Relaxed point defects in GeCd9In14S32 (R3m)

Each is one defect in a periodic cell, named by the atoms that it adds and removes. Nearby atoms may have rearranged, and its site needn't be the most stable one. Unless it was free, the lattice is the bulk crystal's, which may come from another functional.

One In vacancy (Cd27Ge3In41S96, net moment 0.3 μB), relaxed in r2SCAN:
167
Lattice="-11.5625 -6.6756 0 11.5625 20.0269 0 3.8542 -2.2252 -25.1397" pbc="T T T"
Ge -3.843 -2.224 -25.133
Ge 3.859 11.117 -25.133
Cd -0.133 -4.386 -24.375
Cd 7.586 8.985 -24.375
Cd 3.896 2.202 -24.346
S 9.868 10.243 -23.69
S 11.481 13.033 -23.691
S 3.867 -0.27 -23.555
S 1.751 3.44 -23.594
S 6.022 3.463 -23.555
S 7.638 6.513 -23.598
S 13.595 16.832 -23.598
S -2.187 -3.129 -23.547
S 5.471 10.136 -23.547
S -0.088 0.153 -23.36
S 3.678 6.676 -23.36
S 9.633 12.239 -23.145
In 1.809 -1.072 -22.04
In -2.005 -0.946 -21.974
In 5.688 5.646 -22.04
In 3.672 8.886 -21.974
In -0.016 2.351 -21.855
In 1.811 5.514 -21.855
In -3.85 -4.157 -21.742
In 5.529 12.09 -21.742
S 7.643 11.318 -20.713
S 9.438 14.425 -20.714
S -5.667 -5.628 -20.646
S -0.062 4.487 -20.578
S -3.938 -1.984 -20.525
S -0.108 -2.012 -20.537
S 1.778 1.032 -20.509
S -1.858 1.141 -20.466
S 3.85 4.62 -20.509
S 1.937 7.715 -20.466
S 5.543 7.776 -20.537
S 3.603 11.079 -20.525
Cd 3.853 2.226 -19.631
Cd 7.575 9.054 -19.63
Cd 11.363 15.616 -19.63
In 7.824 13.286 -19.026
In -0.04 0.02 -18.846
In 3.817 6.701 -18.846
Cd 0.061 4.416 -18.079
Cd -3.873 -2.229 -17.939
Cd 3.849 11.145 -17.939
S -3.845 -4.665 -17.34
S 5.973 12.339 -17.341
S 9.512 12.311 -17.307
S -1.789 -1.017 -17.218
S 1.744 -1.024 -17.235
S -0.002 2.043 -17.22
S 2.084 5.657 -17.22
S 5.614 5.678 -17.235
S 3.841 8.734 -17.218
S 3.852 2.227 -17.13
S 7.696 8.901 -17.122
S 11.557 15.588 -17.122
In -5.76 -5.574 -15.776
In 7.713 11.132 -15.752
In 9.633 14.458 -15.752
In -0.018 -2.224 -15.678
In -1.929 1.119 -15.676
In 1.925 1.099 -15.693
In 3.866 4.46 -15.693
In 1.921 7.787 -15.676
In 5.772 7.804 -15.678
S 7.717 13.347 -14.364
S -7.681 -6.524 -14.255
S -5.898 -3.435 -14.255
S -0.004 -0.002 -14.295
S 3.854 6.681 -14.295
S -1.799 -3.438 -14.218
S -3.859 0.179 -14.199
S 2.088 3.246 -14.221
S -2.077 3.27 -14.221
S -0.016 6.84 -14.221
S 1.77 9.93 -14.199
S 5.932 9.954 -14.218
Cd 0.014 4.443 -13.357
Cd -3.855 -2.221 -13.337
Cd 3.851 11.126 -13.337
In -7.671 -4.471 -12.582
In 7.709 8.92 -12.536
In 11.547 15.567 -12.536
Cd 7.738 13.335 -11.783
Cd -0.003 -0.015 -11.722
Cd 3.866 6.687 -11.722
S 2.101 1.182 -10.98
S 3.882 4.266 -10.98
S 5.658 14.536 -10.974
S -2.074 1.204 -10.926
S 1.775 7.871 -10.926
S 5.951 7.877 -10.915
S 7.716 10.95 -10.92
S 9.793 14.546 -10.92
S 11.571 17.611 -10.915
S -3.816 -2.211 -10.824
S 0.001 4.451 -10.84
S 3.861 11.087 -10.824
In -5.724 -3.321 -9.451
In 1.915 3.345 -9.47
In 3.869 13.294 -9.451
In -3.841 -0.007 -9.364
In -1.898 3.327 -9.383
In 0.025 6.657 -9.383
In 1.941 10.006 -9.364
In 5.786 10.01 -9.362
In 9.641 16.688 -9.362
S -7.687 -4.462 -8.147
S -3.833 2.226 -7.975
S 0.011 8.884 -7.975
S -5.631 -1.216 -7.903
S -2.043 -1.188 -7.906
S 0.054 2.372 -7.92
S 1.828 5.444 -7.921
S -1.773 5.475 -7.939
S 3.862 9.04 -7.906
S 2.092 12.162 -7.903
S 5.632 12.161 -7.904
S 7.702 15.746 -7.903
Cd 7.721 13.345 -7.211
Cd 0.023 -0.009 -7.13
Cd 3.874 6.661 -7.13
Cd 0.014 4.443 -6.298
Cd -3.829 -2.207 -6.238
Cd 3.852 11.097 -6.238
Cd -7.65 -4.484 -5.742
Cd -3.817 2.215 -5.443
Cd 0.028 8.874 -5.443
S -1.693 3.322 -4.565
S 0.132 6.482 -4.565
S 7.793 13.303 -4.574
S -3.861 -0.144 -4.49
S 0.01 -0.034 -4.476
S 3.889 6.685 -4.476
S 2.049 10.093 -4.49
S 5.701 10.099 -4.527
S 9.522 16.717 -4.527
S -5.775 -3.342 -4.406
S 3.862 13.349 -4.405
S 2.08 3.25 -4.26
In -1.827 5.506 -3.247
In 5.858 12.255 -3.154
In 7.733 15.503 -3.155
In -5.778 -1.096 -3.062
In -1.924 -1.149 -3.127
In 0.042 2.162 -3.055
In 2.004 5.559 -3.055
In 3.888 8.917 -3.127
In 1.915 12.229 -3.062
Cd -7.639 -4.489 -2.547
S -3.843 -2.272 -1.707
S 0.044 4.426 -1.703
S 3.901 11.141 -1.707
S -3.738 4.605 -1.57
S -2.001 7.612 -1.572
S 6.047 14.311 -1.559
S -9.841 -5.726 -1.392
S -7.669 -1.965 -1.393
S -5.99 1.014 -1.425
S -1.709 0.955 -1.431
S 2.174 7.679 -1.431
S -0.018 11.357 -1.424
Cd -3.831 2.182 -0.728
Cd 0.05 8.903 -0.728
Ge -3.588 6.525 -0.199
